Relaxed structures from a DFT study of one Hf atom on free-standing monolayer 1H-WS2 with a vacancy of one W and three of its S neighbours (cut from the upper face)

They can include metastable forms and reference structures, such as a clean host or a free molecule. Learned potentials proposed many of the starting structures, and made any amorphous part.

A slab (HfS51W26, net moment 2 μB), relaxed in r2SCAN+rVV10:
78
Lattice="14.2655 8.2362 0 -14.2655 8.2362 0 0 0 17" pbc="T T F"
S 0.027 1.84 6.814
S -3.205 1.85 6.85
S -1.581 15.528 6.814
S -1.626 4.597 6.862
S 1.603 4.579 6.877
S 4.737 4.573 6.936
S 7.902 4.578 6.923
S -3.205 7.328 6.941
S -0.014 7.339 6.923
S 3.16 7.342 6.943
S 6.317 7.347 6.941
S 9.471 7.345 6.861
S -11.124 9.999 6.944
S -4.778 10.064 6.944
S -1.592 10.083 6.936
S -3.164 12.794 6.877
S 0.044 12.87 6.944
S -7.982 4.608 7.005
S -4.799 4.58 6.96
S -9.613 7.325 7.006
S -6.388 7.321 6.975
S -7.955 10.061 6.954
S 1.574 10.094 6.954
S 4.73 10.107 6.975
S 7.899 10.101 6.96
S 3.115 12.898 7.006
Hf -0.002 0 8.435
W -1.57 2.743 8.353
W 1.551 2.759 8.41
W -0.015 5.465 8.445
W 9.525 5.516 8.445
W 11.104 8.224 8.353
W -1.614 13.749 8.411
W -4.743 2.738 8.499
W 4.724 2.75 8.507
W -6.365 5.499 8.544
W -3.181 5.484 8.493
W 3.149 5.495 8.492
W 6.326 5.506 8.491
W -7.971 8.248 8.538
W -4.78 8.241 8.516
W -1.606 8.241 8.491
W 1.566 8.247 8.501
W 7.926 8.249 8.493
W 4.738 8.255 8.516
W -6.359 10.992 8.501
W -3.184 10.998 8.492
W -0.019 11.006 8.507
W 3.137 11.014 8.538
W 6.32 10.998 8.544
W -9.572 5.526 8.581
W -11.179 8.23 8.583
W 1.548 13.802 8.583
S -3.01 1.737 9.975
S -1.562 4.495 9.996
S 1.53 4.535 10.017
S 7.94 4.61 10.035
S -0.023 7.29 10.035
S 9.591 7.341 9.996
S -3.163 12.879 10.017
S 3.07 1.866 10.057
S -7.949 4.589 10.116
S -4.743 4.558 10.075
S 4.739 4.588 10.057
S -6.363 7.339 10.095
S -3.177 7.312 10.061
S 3.144 7.32 10.065
S 6.344 7.331 10.061
S -9.571 7.377 10.135
S -7.953 10.095 10.075
S -4.768 10.089 10.065
S -1.605 10.074 10.057
S 1.546 10.076 10.075
S 4.728 10.077 10.095
S 7.946 10.064 10.075
S 3.092 12.836 10.135
S -0.081 12.88 10.057
S -12.799 7.389 10.186

A slab (HfS51W26, net moment 2 μB), relaxed in r2SCAN+rVV10:
78
Lattice="14.2655 8.2362 0 -14.2655 8.2362 0 0 0 17" pbc="T T F"
Hf -1.466 0.848 6.324
S -3.334 1.924 7.199
S 0.241 1.898 7.324
S -1.587 4.677 7.334
S 9.42 7.271 7.335
S -1.53 15.313 7.317
S 1.673 4.643 7.418
S -3.184 12.702 7.418
S -4.797 4.611 7.498
S 4.769 4.572 7.514
S -9.568 7.315 7.544
S -6.365 7.311 7.546
S -3.185 7.331 7.508
S 6.324 7.328 7.508
S 0.023 7.38 7.476
S 3.199 7.351 7.523
S -11.038 10.031 7.471
S -7.922 10.04 7.529
S -4.767 10.026 7.523
S -1.575 10.056 7.513
S 1.609 10.077 7.529
S 4.752 10.092 7.546
S 7.873 10.084 7.498
S -6.38 12.762 7.477
S 0.059 12.78 7.472
S 3.146 12.864 7.544
S -7.961 4.596 7.569
W -1.485 2.801 8.738
W 11.096 8.119 8.738
W 1.619 2.818 8.936
W -1.631 13.663 8.935
W -4.742 2.737 8.997
W -3.142 5.462 9.019
W 0.02 5.495 8.959
W 7.964 8.226 9.02
W -4.75 13.707 8.96
W -9.559 5.518 9.122
W -6.344 5.488 9.108
W 3.185 5.507 9.066
W 6.349 5.489 9.063
W -7.945 8.229 9.103
W -4.762 8.215 9.098
W -1.58 8.229 9.063
W 1.6 8.246 9.08
W -11.154 8.267 9.085
W 4.77 8.252 9.098
W -9.505 10.977 9.074
W -6.341 10.963 9.08
W -3.177 10.96 9.066
W 0.006 10.979 9.074
W 3.166 11.002 9.103
W 6.34 10.986 9.108
W 1.53 13.762 9.086
S -13.19 7.614 9.914
S -2.905 1.676 10.287
S -1.489 4.43 10.484
S 9.683 7.31 10.485
S 3.051 1.866 10.595
S -4.696 4.512 10.608
S 1.534 4.546 10.571
S 4.765 4.577 10.637
S -3.145 7.264 10.623
S 0.005 7.275 10.595
S 6.401 7.327 10.623
S 8.01 10.046 10.608
S -1.581 10.057 10.636
S -6.299 12.83 10.596
S -3.171 12.871 10.571
S -0.092 12.897 10.595
S -7.94 4.584 10.676
S -6.349 7.311 10.674
S 3.179 7.319 10.65
S -9.603 7.384 10.661
S -7.934 10.07 10.655
S -4.748 10.06 10.65
S 1.577 10.072 10.654
S 4.759 10.078 10.674
S 3.07 12.859 10.661

A slab (HfS51W26), relaxed in r2SCAN+rVV10:
78
Lattice="14.2655 8.2362 0 -14.2655 8.2362 0 0 0 17" pbc="T T F"
S 0.045 1.831 6.814
S -1.564 15.518 6.814
S -3.188 1.84 6.85
S -1.608 4.587 6.863
S 1.621 4.568 6.879
S 4.755 4.563 6.938
S -3.187 7.318 6.943
S 0.004 7.329 6.925
S 3.178 7.332 6.946
S 6.334 7.337 6.943
S 9.488 7.335 6.863
S -11.106 9.989 6.946
S -4.761 10.054 6.946
S -1.575 10.073 6.938
S -6.345 12.804 6.925
S -3.146 12.784 6.879
S 0.061 12.859 6.946
S -7.963 4.598 7.007
S -4.781 4.57 6.961
S -9.595 7.315 7.008
S -6.371 7.311 6.977
S -7.937 10.051 6.956
S 1.592 10.084 6.956
S 4.748 10.097 6.977
S 7.917 10.091 6.961
S 3.133 12.888 7.008
W -1.552 2.732 8.353
W 1.568 2.748 8.412
W 0.003 5.455 8.447
Hf -14.247 8.226 8.433
W 11.122 8.214 8.353
W -4.722 13.742 8.447
W -1.596 13.739 8.412
W -4.725 2.727 8.5
W 4.742 2.74 8.509
W -6.347 5.489 8.547
W -3.163 5.473 8.495
W 3.166 5.485 8.494
W 6.343 5.496 8.493
W -7.953 8.238 8.54
W -4.762 8.231 8.519
W -1.588 8.231 8.493
W 1.584 8.236 8.503
W 4.756 8.245 8.519
W 7.943 8.238 8.495
W -6.341 10.982 8.503
W -3.167 10.987 8.494
W -0.002 10.995 8.509
W 3.155 11.004 8.54
W 6.338 10.988 8.547
W -9.554 5.516 8.584
W -11.161 8.22 8.585
W 1.566 13.791 8.585
S -2.991 1.727 9.976
S -1.544 4.484 9.997
S 1.548 4.525 10.019
S 7.958 4.6 10.037
S -0.005 7.28 10.037
S 9.61 7.331 9.997
S -3.145 12.869 10.019
S 3.088 1.856 10.059
S -4.724 4.548 10.077
S -7.931 4.579 10.119
S 4.756 4.578 10.059
S -6.345 7.329 10.097
S -3.159 7.302 10.063
S 3.162 7.31 10.067
S 6.362 7.32 10.063
S -9.553 7.366 10.138
S -7.936 10.085 10.078
S -4.75 10.078 10.067
S -1.587 10.064 10.059
S 1.564 10.066 10.078
S 4.746 10.066 10.097
S 7.965 10.053 10.077
S 3.109 12.826 10.138
S -0.063 12.869 10.059
S -12.781 7.379 10.186

A slab (HfS51W26), relaxed in r2SCAN+rVV10:
78
Lattice="14.2655 8.2362 0 -14.2655 8.2362 0 0 0 17" pbc="T T F"
S -0.008 1.845 6.825
S 12.665 7.322 6.823
S -3.181 1.836 6.949
S 3.168 1.832 6.926
S 1.593 4.618 6.947
S -12.667 7.314 6.869
S -9.451 7.314 6.937
S -3.203 12.784 6.946
S -0.003 12.812 6.925
S 3.205 12.764 6.937
S -7.889 4.554 7.031
S -1.607 4.593 6.964
S 4.748 4.56 7.045
S 7.896 4.563 7.037
S 9.484 7.331 6.963
S -0.004 7.352 7.037
S -7.939 10.073 7.044
S -1.575 10.079 7.045
S 1.572 10.075 7.044
S -4.747 4.565 7.051
S -6.322 7.319 7.053
S -3.169 7.331 7.057
S 3.17 7.329 7.054
S 6.331 7.315 7.056
S -4.762 10.062 7.054
S 4.766 10.051 7.053
S 7.939 10.065 7.051
W 1.514 2.752 8.414
W -11.095 8.169 8.411
W -1.625 13.785 8.413
W 1.642 13.76 8.411
W -1.531 2.724 8.453
W -9.522 5.497 8.534
W -0.007 5.469 8.544
W 9.526 5.507 8.543
W 11.141 8.2 8.453
Hf 14.218 8.261 8.505
W -4.714 2.721 8.595
W 4.697 2.712 8.578
W -6.328 5.485 8.61
W -3.154 5.478 8.599
W 3.15 5.471 8.591
W 6.326 5.481 8.612
W -7.942 8.231 8.589
W -4.751 8.24 8.624
W 1.582 8.248 8.611
W 4.754 8.23 8.624
W 7.944 8.228 8.598
W -1.584 8.253 8.613
W -6.352 10.978 8.61
W -3.163 11.009 8.59
W -0.001 11.049 8.578
W 3.166 10.998 8.589
W 6.351 10.974 8.61
S -11.347 9.914 10.036
S 0.006 13.107 10.037
S -2.977 1.719 10.068
S -1.534 4.481 10.1
S 1.526 4.478 10.087
S -7.951 4.59 10.144
S 7.95 4.592 10.148
S -9.605 7.315 10.087
S -0.002 7.292 10.149
S 9.618 7.323 10.099
S -3.115 12.911 10.086
S 3.127 12.897 10.086
S -4.727 4.548 10.166
S 4.716 4.532 10.159
S -6.359 7.322 10.172
S -3.155 7.31 10.177
S 3.154 7.3 10.172
S 6.357 7.313 10.176
S -7.978 10.057 10.156
S -4.745 10.092 10.172
S -1.568 10.123 10.159
S 1.567 10.117 10.156
S 4.745 10.082 10.172
S 7.963 10.055 10.166
